Relaxed structures from a DFT study of F on O's site in amorphous In-Zn oxide (In:Zn = 1:2)

They can include metastable forms and reference structures, such as a clean host or a free molecule. Learned potentials proposed many of the starting structures, and made any amorphous part.

A periodic cell (FIn24O83Zn48, charge +1), relaxed in r2SCAN:
156
Lattice="12.5277 0 0 0 12.5277 0 0 0 12.5277" pbc="T T T"
In 5.297 1.002 0.104
Zn 10.311 2.557 0.203
O 10.696 11.833 0.214
O 1.909 6.624 0.28
O 5.494 3.205 0.488
O 9.127 6.594 0.516
Zn 4.587 7.732 0.455
O 6.601 8.37 0.555
O 7.337 1.054 0.793
O 1.211 12.226 0.83
O 11.411 9.112 0.901
O 8.959 3.818 0.967
In 2.949 2.783 1.147
O 8.051 10.801 1.192
Zn 5.132 5.118 1.325
Zn 12.025 0.19 1.463
In 0.928 9.633 1.686
O 11.133 1.852 1.83
In 7.168 3.094 1.827
O 3.083 10.367 1.785
Zn 10.296 10.512 1.809
O 4.019 1.066 1.905
O 0.022 5.213 1.95
Zn 12.449 3.303 2.108
O 3.538 4.499 2.25
Zn 8.782 5.588 2.169
Zn 7.678 9 2.18
Zn 2.529 12.278 2.226
O 6.796 5.285 2.345
In 2.142 6.207 2.332
O 4.187 7.267 2.286
O 1.425 2.147 2.418
In 7.824 0.01 2.553
O 12.154 10.996 2.644
O 1.712 8.257 3.061
Zn 3.657 8.975 3.096
O 9.388 9.325 3.093
O 8.361 2.07 3.293
O 5.995 12.105 3.256
O 9.689 12.195 3.338
Zn 5.739 6.677 3.398
O 6.642 8.329 3.615
O 5.854 2.914 3.719
O 9.854 5.881 3.708
In 4.722 1.149 3.91
In 10.388 1.685 3.927
Zn 10.266 7.867 3.9
Zn 4.242 4.103 4.027
In 11.999 5.422 4.06
O 11.973 3.209 4.195
O 1.626 5.47 4.239
O 1.972 12.381 4.151
In 1.179 1.863 4.485
Zn 9.314 10.711 4.524
In 12.447 11.258 4.626
Zn 5.806 10.846 4.66
O 11.897 7.449 4.781
O 4.321 9.576 4.842
O 3.294 2.558 4.874
Zn 1.084 8.255 4.934
O 4.618 5.821 4.957
In 7.591 2.896 5.07
O 11.828 0.631 5.183
Zn 7.481 8.654 5.269
O 7.579 10.68 5.491
In 2.971 11.07 5.535
O 7.54 4.92 5.608
O 9.204 7.929 5.626
O 1.192 10.045 5.628
O 4.598 12.396 5.566
O 9.637 2.635 5.78
Zn 2.678 5.87 5.763
O 10.731 10.589 5.832
In 9.335 5.867 5.97
O 11.279 5.176 6.137
Zn 11.566 3.264 6.379
In 6.008 6.006 6.49
O 6.913 1.706 6.599
O 0.963 2.374 6.568
O 1.599 7.264 6.604
O 6.41 8.039 6.784
In 2.947 2.816 6.937
Zn 4.684 8.909 6.874
Zn 10.165 9.025 6.88
Zn 11.1 12.237 6.898
Zn 12.284 6.666 6.977
Zn 5.351 0.578 7.174
O 2.933 4.834 7.413
O 3.537 10.313 7.432
In 7.949 11.445 7.421
Zn 9.302 2.051 7.656
O 9.512 0.145 7.845
O 4.622 2.239 7.995
Zn 6.388 3.064 7.958
O 8.788 6.5 8.041
O 0.176 11.783 8.015
O 11.456 8.235 8.07
O 6.057 4.989 8.249
O 8.76 9.676 8.18
O 11.244 2.52 8.275
O 4.232 7.493 8.286
Zn 2.285 7.868 8.272
O 6.117 11.729 8.273
Zn 7.634 8.073 8.412
In 0.536 1.394 8.503
O 2.573 0.685 8.58
O 12.171 5.506 8.694
In 2.194 11.162 8.694
Zn 4.194 5.495 8.845
Zn 12.132 9.944 8.769
O 8.117 3.028 8.885
Zn 1.455 4.979 8.886
Zn 8.064 5.031 9.135
O 1.41 9.263 9.308
O 1.631 3.093 9.399
Zn 11.205 3.929 9.6
In 10.739 6.893 9.568
In 3.64 2.162 9.883
O 2.345 6.418 9.914
Zn 4.777 8.186 9.982
O 6.666 8.425 10.147
Zn 9.249 9.997 10.061
Zn 6.146 12.098 10.104
O 9.816 5.11 10.159
O 11.06 10.767 10.197
O 4.158 4.154 10.282
Zn 7.892 1.952 10.453
O 0.199 1 10.646
O 6.018 1.464 10.603
F 2.77 11.478 10.707
Zn 10.977 0.157 10.774
O 9.444 8.176 10.807
O 7.932 11.294 10.831
O 7.372 5.221 11.028
Zn 0.709 2.878 11.174
In 1.519 7.956 11.182
O 9.514 1.402 11.295
O 12.066 6.97 11.33
Zn 5.729 4.348 11.352
O 3.777 8.7 11.505
Zn 3.004 5.345 11.579
In 7.635 7.211 11.606
Zn 1.7 0.338 11.692
O 11.584 3.756 11.7
O 3.296 1.499 11.831
Zn 9.222 4.862 11.926
Zn 11.84 10.304 11.905
O 5.164 11.484 11.879
O 1.202 9.765 12.146
In 6.736 10.183 12.139
O 4.822 5.988 12.168
O 1.803 3.934 12.345
Zn 8.778 12.354 12.347
Zn 3.347 10.413 12.353
Zn 0.167 5.401 12.498
Zn 10.623 7.685 12.493

A periodic cell (FIn24O83Zn48, charge +1), relaxed in HSE06:
156
Lattice="12.5277 0 0 0 12.5277 0 0 0 12.5277" pbc="T T T"
Zn 0.213 5.405 0.03
Zn 10.631 7.71 0.035
In 5.298 1.034 0.088
Zn 10.292 2.553 0.207
O 10.694 11.837 0.234
O 1.956 6.603 0.321
O 5.536 3.207 0.462
O 9.159 6.569 0.471
Zn 4.654 7.699 0.487
O 6.659 8.366 0.525
O 7.331 1.037 0.8
O 1.225 12.273 0.795
O 8.941 3.826 0.887
O 11.42 9.133 0.948
In 2.919 2.775 1.158
O 8.049 10.809 1.244
Zn 5.145 5.081 1.323
Zn 12.045 0.208 1.447
In 0.932 9.632 1.721
O 11.14 1.869 1.832
In 7.19 3.091 1.798
O 3.063 10.378 1.815
Zn 10.314 10.55 1.844
O 4.016 1.075 1.892
O 0.054 5.207 1.994
Zn 12.457 3.301 2.148
Zn 8.799 5.555 2.119
Zn 7.711 8.987 2.199
Zn 2.508 12.297 2.22
O 3.55 4.473 2.255
O 6.812 5.266 2.324
O 4.215 7.255 2.32
O 1.425 2.141 2.446
In 2.192 6.204 2.362
In 7.819 0.028 2.565
O 12.189 11.027 2.65
O 1.713 8.248 3.062
Zn 3.66 8.97 3.1
O 9.421 9.33 3.106
O 8.381 2.076 3.263
O 6.006 12.121 3.274
O 9.68 12.203 3.346
Zn 5.769 6.64 3.447
O 9.914 5.893 3.639
O 6.67 8.303 3.607
O 5.866 2.875 3.677
In 4.713 1.149 3.888
In 10.392 1.677 3.921
Zn 10.299 7.869 3.904
Zn 4.314 4.117 4.036
In 12.048 5.429 4.081
O 11.991 3.207 4.225
O 1.969 12.396 4.157
O 1.664 5.519 4.269
In 1.195 1.854 4.503
Zn 9.316 10.716 4.532
In 12.443 11.275 4.63
Zn 5.796 10.864 4.674
O 11.912 7.436 4.831
O 4.302 9.602 4.836
O 3.311 2.575 4.855
Zn 1.104 8.252 4.945
In 7.574 2.849 5.038
O 4.707 5.793 5.039
O 11.823 0.635 5.183
Zn 7.474 8.656 5.273
O 7.548 4.885 5.378
O 7.58 10.683 5.492
In 2.959 11.082 5.523
O 4.573 12.41 5.546
O 9.207 7.907 5.608
O 1.191 10.059 5.59
O 9.619 2.601 5.751
In 9.318 5.821 5.824
Zn 2.769 5.926 5.778
O 10.739 10.582 5.833
O 11.246 5.166 6.132
Zn 11.554 3.241 6.342
In 6.239 6.002 6.535
O 6.876 1.697 6.573
O 1.014 2.336 6.58
O 1.618 7.276 6.623
O 6.322 8.093 6.733
In 2.976 2.865 6.888
Zn 12.27 6.684 6.942
Zn 4.601 8.901 6.884
Zn 10.151 9.008 6.868
Zn 11.097 12.227 6.903
Zn 5.331 0.54 7.171
O 2.881 4.838 7.423
O 3.506 10.366 7.426
In 7.943 11.414 7.422
Zn 9.284 2.032 7.628
O 8.265 6.348 7.701
O 9.487 0.125 7.822
O 4.552 2.175 8.003
Zn 6.346 2.989 7.967
O 0.164 11.794 8.032
O 11.428 8.241 8.094
O 11.244 2.529 8.235
O 5.939 4.87 8.185
O 8.746 9.646 8.178
O 4.202 7.521 8.348
Zn 2.252 7.847 8.326
Zn 7.556 8.086 8.35
O 6.137 11.727 8.284
In 0.534 1.41 8.517
O 2.512 0.662 8.727
O 12.199 5.561 8.683
In 2.179 11.156 8.725
Zn 4.184 5.5 8.806
Zn 12.127 9.961 8.788
O 8.111 3.008 8.868
Zn 1.464 4.984 8.892
Zn 8.003 5.015 9.088
O 1.394 9.27 9.345
O 1.574 3.113 9.434
Zn 11.152 3.999 9.486
In 10.945 6.963 9.699
In 3.565 2.203 9.883
O 9.794 5.261 9.994
O 2.31 6.432 9.958
Zn 4.796 8.184 10.031
O 6.69 8.36 10.117
Zn 9.237 9.977 10.064
Zn 6.159 12.083 10.122
O 11.053 10.755 10.227
O 4.134 4.167 10.284
Zn 7.905 1.946 10.445
O 6.048 1.444 10.608
O 0.163 1.033 10.664
F 2.767 11.437 10.747
Zn 10.975 0.144 10.785
O 9.508 8.175 10.813
O 7.922 11.25 10.872
O 7.395 5.223 10.994
Zn 0.603 2.918 11.177
O 9.512 1.383 11.301
Zn 5.736 4.366 11.331
In 1.597 7.967 11.255
O 12.13 6.998 11.439
Zn 1.714 0.367 11.646
Zn 3.003 5.323 11.589
In 7.689 7.213 11.566
O 3.806 8.7 11.566
O 11.472 3.839 11.65
O 3.303 1.537 11.833
Zn 9.305 4.879 11.828
Zn 11.848 10.309 11.938
O 5.169 11.495 11.916
O 4.826 5.97 12.178
O 1.202 9.75 12.195
In 6.729 10.225 12.233
O 1.746 3.914 12.365
Zn 3.357 10.422 12.397
Zn 8.775 12.352 12.358

A periodic cell (In24O84Zn48), relaxed in r2SCAN:
156
Lattice="12.5277 0 0 0 12.5277 0 0 0 12.5277" pbc="T T T"
Zn 0.247 5.491 0.063
In 5.198 0.881 0.164
O 10.592 11.788 0.225
Zn 10.028 2.335 0.347
O 1.948 6.649 0.34
O 5.481 3.151 0.483
O 9.303 6.49 0.548
Zn 4.595 7.625 0.53
O 6.625 8.279 0.581
O 1.104 12.269 0.695
O 11.461 9.156 0.816
O 7.222 0.993 0.877
O 8.858 3.778 1.037
In 2.845 2.766 1.193
O 7.812 10.785 1.197
Zn 5.162 5.05 1.394
Zn 11.955 0.19 1.472
In 0.844 9.599 1.679
In 7.087 3.02 1.837
Zn 12.278 3.339 1.794
Zn 10.286 10.51 1.776
O 10.994 1.785 1.933
O 2.842 10.384 1.893
O 3.912 1.054 2.009
O 0.018 5.275 2.041
Zn 7.649 8.99 2.139
O 3.492 4.511 2.214
Zn 8.778 5.504 2.189
Zn 2.364 12.312 2.199
O 1.225 2.204 2.362
O 6.778 5.349 2.444
In 2.095 6.181 2.393
O 4.158 7.283 2.372
In 7.658 12.487 2.645
O 12.098 11.005 2.662
O 1.583 8.188 3.04
O 9.415 9.202 2.973
Zn 3.479 8.96 3.109
O 9.577 12.158 3.277
O 8.197 2.059 3.387
Zn 5.719 6.746 3.493
O 5.926 12.194 3.635
O 5.721 2.999 3.708
O 6.579 8.492 3.691
O 9.815 5.809 3.764
In 10.221 1.703 3.934
Zn 10.241 7.774 3.911
In 4.567 1.217 3.995
Zn 4.173 4.27 4.037
In 11.992 5.377 4.123
O 1.797 12.443 4.121
O 11.884 3.211 4.33
O 1.62 5.415 4.309
Zn 5.87 10.409 4.312
Zn 9.377 10.597 4.393
In 1.092 1.936 4.462
O 3.155 2.753 4.731
O 4.139 9.804 4.66
In 12.382 11.354 4.661
O 11.872 7.421 4.842
Zn 1.042 8.293 4.916
In 7.404 3.23 5.01
O 4.584 5.942 5.046
O 11.633 0.698 5.177
O 7.627 10.58 5.295
Zn 7.522 8.569 5.368
O 1.122 10.082 5.595
In 2.889 11.172 5.571
O 7.328 5.229 5.706
O 9.253 7.902 5.683
O 9.413 2.86 5.751
Zn 2.655 5.824 5.845
O 4.031 0.387 5.864
O 10.613 10.646 5.876
In 9.275 5.825 6.037
O 11.233 5.181 6.229
Zn 11.395 3.201 6.279
O 1.177 2.022 6.643
O 6.792 2.044 6.603
O 1.636 7.311 6.551
In 3.084 2.704 6.814
In 5.741 6.345 6.76
Zn 10.319 8.985 6.897
Zn 11.039 12.399 6.935
Zn 5.517 0.639 7.021
Zn 12.336 6.706 6.97
O 6.496 8.322 7.01
In 8.198 11.255 7.165
O 2.993 4.716 7.437
O 3.44 10.179 7.373
Zn 8.866 2.075 7.475
Zn 5.327 9.767 7.664
O 9.359 0.254 7.759
Zn 2.605 8.32 7.809
O 6.275 11.606 7.829
O 0.085 11.867 7.911
O 11.255 2.404 8.055
Zn 6.158 3.217 8.087
O 11.608 8.297 8.133
O 4.525 2.051 8.152
O 8.925 6.45 8.172
O 8.891 9.625 8.226
O 4.307 7.414 8.307
O 6.04 5.108 8.379
In 0.561 1.272 8.579
O 12.301 5.542 8.648
Zn 7.791 8.016 8.558
Zn 12.377 10.091 8.707
Zn 1.543 4.883 8.904
O 7.957 3 8.962
Zn 11.166 3.981 9.019
Zn 4.127 5.518 9.024
Zn 8.144 4.978 9.247
O 1.614 9.246 9.322
In 2.953 10.863 9.283
O 1.588 2.975 9.486
In 10.84 6.881 9.578
O 2.409 0.244 9.684
O 4.928 10.295 9.676
Zn 6.16 11.856 9.802
In 3.597 2.132 10.04
Zn 4.848 8.247 10.005
O 2.44 6.203 10.05
Zn 9.32 9.962 10.119
O 10.046 4.963 10.154
O 11.116 10.788 10.172
O 6.774 8.246 10.257
Zn 7.734 1.817 10.446
O 4.274 4.05 10.357
O 5.939 1.091 10.6
O 12.474 1.14 10.701
Zn 10.838 0.142 10.815
O 9.537 8.117 10.834
O 7.832 11.144 10.818
O 7.555 5.112 11.133
In 1.65 7.885 11.115
Zn 0.431 2.98 11.222
O 12.164 6.951 11.327
O 9.319 1.29 11.372
Zn 5.846 4.348 11.397
Zn 1.612 0.359 11.54
O 3.789 8.604 11.607
Zn 3.049 5.256 11.692
In 7.753 7.1 11.716
Zn 11.936 10.374 11.856
O 3.242 1.498 11.988
Zn 9.607 4.753 12.006
In 6.489 10.064 12.029
O 1.305 9.781 12.07
O 4.872 5.906 12.231
O 11.495 3.724 12.337
O 1.717 3.933 12.337
O 4.899 11.341 12.357
Zn 8.601 12.195 12.397
Zn 10.714 7.668 12.487
Zn 3.268 10.302 12.52

A periodic cell (FIn24O83Zn48, charge -1), relaxed in r2SCAN:
156
Lattice="12.5277 0 0 0 12.5277 0 0 0 12.5277" pbc="T T T"
Zn 0.29 5.329 0.023
Zn 10.703 7.701 0.062
In 5.293 0.91 0.201
Zn 10.321 2.505 0.177
O 10.721 11.797 0.262
O 2.049 6.571 0.363
O 5.51 3.16 0.502
O 9.238 6.555 0.505
Zn 4.645 7.678 0.526
O 6.654 8.325 0.525
O 7.34 1.032 0.807
O 1.254 12.207 0.785
O 8.981 3.805 0.872
O 11.525 9.126 0.946
O 7.925 10.809 1.108
In 2.919 2.728 1.176
Zn 5.152 5.037 1.418
Zn 12.089 0.189 1.466
O 11.141 1.827 1.8
In 7.211 3.06 1.779
In 0.986 9.57 1.787
Zn 10.394 10.547 1.84
O 3.09 10.36 1.918
O 3.99 1.034 1.956
O 0.099 5.179 1.968
Zn 12.436 3.28 2.118
Zn 8.82 5.536 2.131
Zn 7.618 9.049 2.143
O 3.546 4.429 2.303
Zn 2.479 12.252 2.304
O 1.394 2.09 2.434
O 6.853 5.251 2.356
In 2.22 6.193 2.422
O 4.24 7.266 2.375
In 7.799 12.493 2.549
O 12.238 11.014 2.692
O 9.368 9.329 2.978
O 1.787 8.215 3.142
O 8.37 2.06 3.269
Zn 3.684 8.976 3.255
O 5.969 12.093 3.256
O 9.683 12.168 3.285
Zn 5.8 6.634 3.476
O 6.586 8.379 3.6
O 5.85 2.897 3.703
O 9.896 5.871 3.656
Zn 10.262 7.872 3.785
In 4.7 1.141 3.939
In 10.38 1.691 3.896
O 11.941 3.234 4.131
Zn 4.261 4.108 4.128
In 12.055 5.432 4.062
O 1.952 12.431 4.237
O 1.692 5.417 4.309
In 1.164 1.914 4.526
O 11.94 7.488 4.527
Zn 9.293 10.663 4.46
Zn 5.709 10.846 4.681
In 12.461 11.29 4.697
O 3.31 2.543 4.916
In 7.603 3.015 4.988
Zn 1.073 8.274 4.994
O 4.181 9.689 5.006
O 4.723 5.812 5.058
O 11.766 0.661 5.158
Zn 7.472 8.662 5.243
O 7.569 5.037 5.395
O 7.556 10.691 5.412
O 9.229 7.999 5.541
O 4.666 12.382 5.604
O 9.63 2.689 5.745
O 1.187 10.061 5.691
O 10.675 10.599 5.784
Zn 2.759 5.832 5.851
In 9.38 5.94 5.893
In 2.818 11.339 5.925
O 11.305 5.208 6.137
Zn 11.521 3.284 6.393
O 0.866 2.546 6.536
O 6.978 1.928 6.608
In 6.216 6.082 6.593
O 1.651 7.265 6.601
O 6.379 8.189 6.785
Zn 4.617 8.94 6.831
Zn 10.894 12.292 6.839
Zn 10.292 9.029 6.856
In 2.93 2.643 7.014
Zn 5.563 0.693 7.059
Zn 12.445 6.496 7.097
O 2.968 4.709 7.437
In 7.935 11.297 7.377
O 2.487 0.463 7.46
Zn 9.193 2.092 7.601
O 8.268 6.395 7.737
O 3.338 10.153 7.699
O 9.312 0.183 7.788
O 11.268 7.832 7.874
O 12.408 11.918 7.923
Zn 6.35 3.163 8.019
O 4.68 2.153 8.069
Zn 2.282 8.338 8.091
O 8.848 9.634 8.2
O 6.101 11.711 8.19
O 11.189 2.485 8.267
O 5.939 5.011 8.296
O 4.154 7.546 8.288
In 0.539 1.293 8.36
Zn 7.629 8.124 8.402
O 12.368 5.375 8.807
O 8.111 3.076 8.944
Zn 1.624 4.806 8.949
Zn 4.133 5.541 8.887
In 3.573 11.828 8.943
Zn 0.177 10.405 9.001
Zn 8.094 5.078 9.135
O 1.86 2.795 9.314
O 0.983 8.751 9.415
Zn 11.173 3.929 9.529
In 11.128 6.985 9.708
In 3.912 2.138 10.035
O 9.891 5.297 10.017
Zn 4.785 8.167 9.955
O 2.506 6.193 10.064
Zn 9.394 10.003 10.058
Zn 6.184 12.13 10.054
O 6.696 8.43 10.173
F 1.818 11.387 10.171
O 11.179 10.787 10.276
O 4.291 4.11 10.369
Zn 7.937 1.971 10.487
O 0.192 1.044 10.593
O 6.09 1.43 10.704
Zn 11.014 0.159 10.777
O 7.904 11.255 10.775
O 9.585 8.206 10.853
O 7.49 5.235 11.039
Zn 0.711 2.856 11.074
In 1.663 7.845 11.206
O 9.514 1.318 11.321
Zn 5.856 4.379 11.418
O 12.181 6.905 11.52
O 3.88 8.68 11.548
Zn 1.699 0.262 11.6
O 11.539 3.746 11.634
In 7.771 7.225 11.599
Zn 3.117 5.247 11.684
Zn 9.424 4.882 11.843
O 3.295 1.409 11.9
In 6.646 10.116 12.025
Zn 12.004 10.31 11.954
O 5.022 11.414 11.964
O 1.366 9.683 12.24
O 1.786 3.853 12.311
O 4.912 5.938 12.273
Zn 8.779 12.247 12.345
Zn 3.323 10.35 12.472

A periodic cell (FIn24O83Zn48, charge -1), relaxed in HSE06:
156
Lattice="12.5277 0 0 0 12.5277 0 0 0 12.5277" pbc="T T T"
Zn 0.293 5.326 0.028
Zn 10.7 7.694 0.05
In 5.295 0.937 0.197
Zn 10.335 2.523 0.17
O 10.717 11.795 0.276
O 2.03 6.566 0.366
O 5.554 3.164 0.492
O 9.207 6.578 0.501
Zn 4.655 7.667 0.524
O 6.661 8.352 0.506
O 7.336 1.024 0.818
O 1.261 12.238 0.779
O 8.978 3.808 0.853
O 11.513 9.114 0.959
In 2.9 2.719 1.192
O 7.935 10.82 1.152
Zn 5.152 5.003 1.416
Zn 12.087 0.19 1.462
O 11.141 1.834 1.804
In 7.228 3.059 1.774
In 0.973 9.554 1.789
O 3.066 10.358 1.921
Zn 10.397 10.544 1.853
O 3.995 1.045 1.956
O 0.093 5.176 1.976
Zn 12.438 3.279 2.143
Zn 8.811 5.544 2.124
Zn 7.64 9.036 2.155
O 3.54 4.416 2.299
Zn 2.477 12.253 2.302
O 6.85 5.231 2.355
In 2.225 6.191 2.414
O 4.232 7.267 2.375
O 1.397 2.095 2.458
In 7.803 12.513 2.561
O 12.249 11.009 2.688
O 9.381 9.335 3.001
O 1.775 8.207 3.13
O 8.381 2.078 3.261
Zn 3.666 8.978 3.255
O 5.988 12.121 3.279
O 9.671 12.187 3.307
Zn 5.788 6.624 3.469
O 9.902 5.873 3.645
O 6.619 8.34 3.594
O 5.855 2.885 3.7
Zn 10.268 7.868 3.801
In 4.7 1.15 3.936
In 10.385 1.696 3.899
O 11.944 3.234 4.146
Zn 4.265 4.095 4.123
In 12.061 5.437 4.061
O 1.954 12.438 4.239
O 1.692 5.434 4.294
In 1.166 1.904 4.536
O 11.943 7.476 4.546
Zn 9.304 10.675 4.475
Zn 5.716 10.874 4.696
In 12.47 11.296 4.682
O 3.311 2.539 4.924
In 7.603 3.003 4.978
Zn 1.075 8.273 4.993
O 4.198 9.696 4.997
O 11.775 0.655 5.141
O 4.727 5.796 5.057
Zn 7.475 8.656 5.244
O 7.579 5.017 5.381
O 7.562 10.676 5.425
O 9.231 7.981 5.55
O 4.656 12.398 5.597
O 9.626 2.678 5.731
O 1.205 10.075 5.651
O 10.702 10.586 5.781
Zn 2.75 5.829 5.85
In 9.375 5.925 5.866
In 2.825 11.342 5.916
O 11.293 5.213 6.127
Zn 11.522 3.287 6.385
O 0.872 2.538 6.535
O 6.958 1.941 6.589
In 6.231 6.057 6.569
O 1.647 7.265 6.602
O 6.368 8.15 6.764
Zn 4.613 8.929 6.823
Zn 10.915 12.272 6.837
Zn 10.284 9.013 6.861
In 2.928 2.635 7.012
Zn 5.56 0.692 7.063
Zn 12.42 6.516 7.093
O 2.476 0.463 7.449
O 2.956 4.696 7.429
In 7.944 11.29 7.378
Zn 9.198 2.087 7.59
O 9.312 0.177 7.745
O 8.279 6.371 7.713
O 3.345 10.168 7.679
O 11.294 7.869 7.917
Zn 6.341 3.158 8.012
O 12.404 11.934 7.961
O 4.665 2.15 8.071
Zn 2.282 8.338 8.095
O 8.836 9.629 8.196
O 6.133 11.725 8.184
O 11.194 2.489 8.258
O 5.932 5.009 8.265
O 4.147 7.561 8.303
In 0.541 1.304 8.359
Zn 7.622 8.102 8.375
O 12.357 5.375 8.797
O 8.105 3.065 8.937
Zn 1.616 4.811 8.937
Zn 4.127 5.545 8.867
In 3.551 11.837 8.928
Zn 0.17 10.409 9.035
Zn 8.093 5.07 9.124
O 1.859 2.791 9.314
O 1.022 8.774 9.438
Zn 11.174 3.927 9.534
In 11.118 6.961 9.708
In 3.915 2.148 10.033
O 9.884 5.288 10.02
Zn 4.795 8.193 9.964
O 2.492 6.187 10.068
O 6.704 8.403 10.137
Zn 9.377 9.992 10.058
Zn 6.147 12.115 10.059
F 1.837 11.382 10.201
O 11.163 10.783 10.295
O 4.3 4.112 10.352
Zn 7.941 1.95 10.473
O 0.2 1.046 10.591
O 6.094 1.419 10.707
Zn 11.026 0.161 10.774
O 9.588 8.197 10.845
O 7.886 11.24 10.807
O 7.474 5.282 11.019
Zn 0.727 2.856 11.076
In 1.657 7.838 11.21
O 9.52 1.316 11.321
Zn 5.852 4.402 11.412
O 12.174 6.901 11.51
Zn 1.716 0.28 11.595
O 11.56 3.74 11.621
In 7.77 7.263 11.576
O 3.871 8.676 11.559
Zn 3.111 5.242 11.678
Zn 9.372 4.911 11.839
O 3.311 1.435 11.899
Zn 11.989 10.305 11.974
O 5.019 11.429 12.001
In 6.645 10.174 12.106
O 1.798 3.843 12.326
O 4.893 5.923 12.29
O 1.346 9.665 12.259
Zn 8.786 12.258 12.352
Zn 3.308 10.337 12.48

A periodic cell (In24O84Zn48), relaxed in r2SCAN:
156
Lattice="12.5277 0 0 0 12.5277 0 0 0 12.5277" pbc="T T T"
Zn 10.676 7.69 0.039
Zn 10.272 2.491 0.133
In 5.289 1.022 0.209
O 1.991 6.665 0.345
O 10.784 11.809 0.258
O 5.567 3.245 0.493
O 9.178 6.581 0.495
Zn 4.64 7.752 0.5
O 6.621 8.443 0.506
O 1.317 12.336 0.72
O 7.346 1.092 0.776
O 8.994 3.821 0.906
O 11.505 9.107 0.949
O 7.999 10.848 1.12
In 2.85 2.8 1.209
Zn 12.141 0.265 1.401
Zn 5.141 5.095 1.375
In 0.977 9.574 1.741
O 11.095 1.834 1.79
In 7.215 3.115 1.819
O 0.041 5.224 1.947
O 3.057 10.374 1.878
Zn 10.407 10.569 1.882
O 3.991 1.091 1.979
Zn 12.333 3.326 2.108
Zn 8.799 5.593 2.139
Zn 7.641 9.107 2.147
O 3.54 4.486 2.291
O 6.831 5.31 2.339
O 4.231 7.3 2.342
Zn 2.497 12.29 2.257
O 1.323 2.172 2.445
In 2.195 6.225 2.394
In 7.846 0.022 2.502
O 12.268 11.064 2.622
O 1.757 8.238 3.13
O 9.375 9.398 3.07
Zn 3.682 8.996 3.201
O 8.366 2.076 3.297
O 6.041 12.133 3.272
O 9.694 12.189 3.353
Zn 5.783 6.676 3.461
O 6.652 8.377 3.599
O 5.85 2.931 3.707
O 9.877 5.92 3.662
In 4.732 1.169 3.937
In 10.37 1.685 3.937
Zn 10.259 7.924 3.858
O 11.873 3.251 4.149
Zn 4.261 4.127 4.108
In 12.021 5.465 4.059
O 1.927 12.463 4.159
O 1.643 5.452 4.28
In 1.147 1.944 4.524
Zn 9.248 10.748 4.578
In 12.454 11.319 4.63
O 11.908 7.5 4.675
Zn 5.803 10.891 4.695
O 3.299 2.564 4.911
O 4.263 9.7 4.908
O 4.673 5.838 5.036
Zn 1.073 8.301 4.986
In 7.55 2.896 5.069
O 11.769 0.651 5.25
Zn 7.479 8.691 5.266
O 7.505 4.946 5.396
O 9.209 7.944 5.6
O 1.191 10.101 5.634
O 7.557 10.701 5.604
O 4.666 12.39 5.565
In 2.888 11.304 5.723
O 9.579 2.651 5.818
Zn 2.704 5.817 5.828
O 10.735 10.552 5.803
In 9.293 5.863 5.851
O 11.244 5.245 6.151
Zn 11.463 3.319 6.388
O 0.825 2.642 6.514
O 6.84 1.755 6.62
In 6.159 6.012 6.573
O 1.598 7.259 6.616
O 6.383 8.101 6.761
Zn 4.674 8.931 6.763
Zn 10.202 8.99 6.867
Zn 10.969 12.176 6.909
In 2.889 2.645 6.996
Zn 12.352 6.579 7.064
Zn 5.369 0.54 7.19
O 2.284 0.436 7.303
O 2.923 4.721 7.427
O 3.344 10.087 7.496
In 7.829 11.327 7.643
Zn 9.195 2.014 7.678
O 9.38 0.099 7.847
O 8.322 6.326 7.782
Zn 6.277 3.001 8.034
O 4.54 2.062 8.131
Zn 2.37 8.236 8.065
O 11.451 8.152 8.1
O 12.516 11.73 8.106
O 5.936 4.884 8.247
O 8.809 9.584 8.213
In 0.476 1.349 8.302
O 11.166 2.459 8.269
O 4.214 7.485 8.284
Zn 7.604 8.046 8.399
O 5.946 11.643 8.361
O 12.248 5.404 8.749
In 2.103 11.273 8.651
Zn 4.128 5.516 8.84
Zn 12.102 9.885 8.82
Zn 1.537 4.869 8.911
O 8.017 2.915 8.99
Zn 8.007 4.943 9.119
O 1.767 2.856 9.298
O 1.395 9.309 9.374
Zn 11.166 3.849 9.598
In 10.944 6.853 9.702
O 9.807 5.145 10.041
O 2.373 6.313 9.997
Zn 4.782 8.167 9.957
In 3.75 2.19 10.059
O 6.68 8.436 10.145
Zn 9.309 9.917 10.109
Zn 5.17 12.048 10.051
O 3.159 12.31 10.082
O 4.198 4.187 10.335
O 11.098 10.699 10.281
O 0.291 0.915 10.525
Zn 7.78 1.652 10.454
O 5.877 1.32 10.648
Zn 11.047 0.131 10.706
O 9.529 8.102 10.813
O 8.04 11.238 10.779
O 7.404 5.271 11.011
Zn 0.725 2.766 11.119
O 9.514 1.286 11.249
In 1.644 7.951 11.171
Zn 5.776 4.404 11.389
O 12.165 6.966 11.428
Zn 1.92 0.208 11.541
O 3.825 8.718 11.509
O 11.563 3.659 11.601
Zn 3.048 5.342 11.632
In 7.675 7.243 11.617
Zn 9.247 4.862 11.854
O 3.31 1.631 12.005
In 6.715 10.233 11.981
Zn 11.95 10.338 11.967
O 5.019 11.436 12.002
O 4.861 6.008 12.231
O 1.33 9.799 12.171
O 1.739 3.936 12.288
Zn 8.869 12.219 12.312
Zn 0.277 5.379 12.514
Zn 3.338 10.393 12.451
